Relaxed point defects in TiO2 (C2/m)

Each is one defect in a periodic cell, named by the atoms that it adds and removes. Nearby atoms may have rearranged, and its site needn't be the most stable one. Unless it was free, the lattice is the bulk crystal's, which may come from another functional.

One interstitial He atom (HeO16Ti8), relaxed in r2SCAN with the lattice free:
25
Lattice="6.0996 -1.8729 0.0063 -0.0006 7.4896 0 -1.9095 -3.7446 6.2611" pbc="T T T"
Ti 1.881 0.035 1.715
Ti 1.884 3.767 1.714
Ti 4.352 -1.839 1.766
O 3.888 0.03 1.821
Ti 4.354 1.896 1.768
O 3.897 3.773 1.78
O 2.255 -1.844 2.1
O 2.258 1.901 2.133
O 0.044 0.033 2.248
O 0.041 3.77 2.243
O 4.22 -1.848 3.895
O 4.222 1.905 3.899
O 2.009 0.029 4.042
O 2.005 3.774 4.009
O 0.375 -1.844 4.322
Ti 2.382 -1.849 4.427
Ti -0.088 0.024 4.376
O 0.366 1.902 4.362
Ti 2.379 1.908 4.429
Ti -0.091 3.779 4.374
O -0.21 -3.673 6.224
O 2.564 -1.886 6.18
O -0.219 -0.015 6.221
He -1.874 1.902 6.198
O 2.573 1.946 6.182
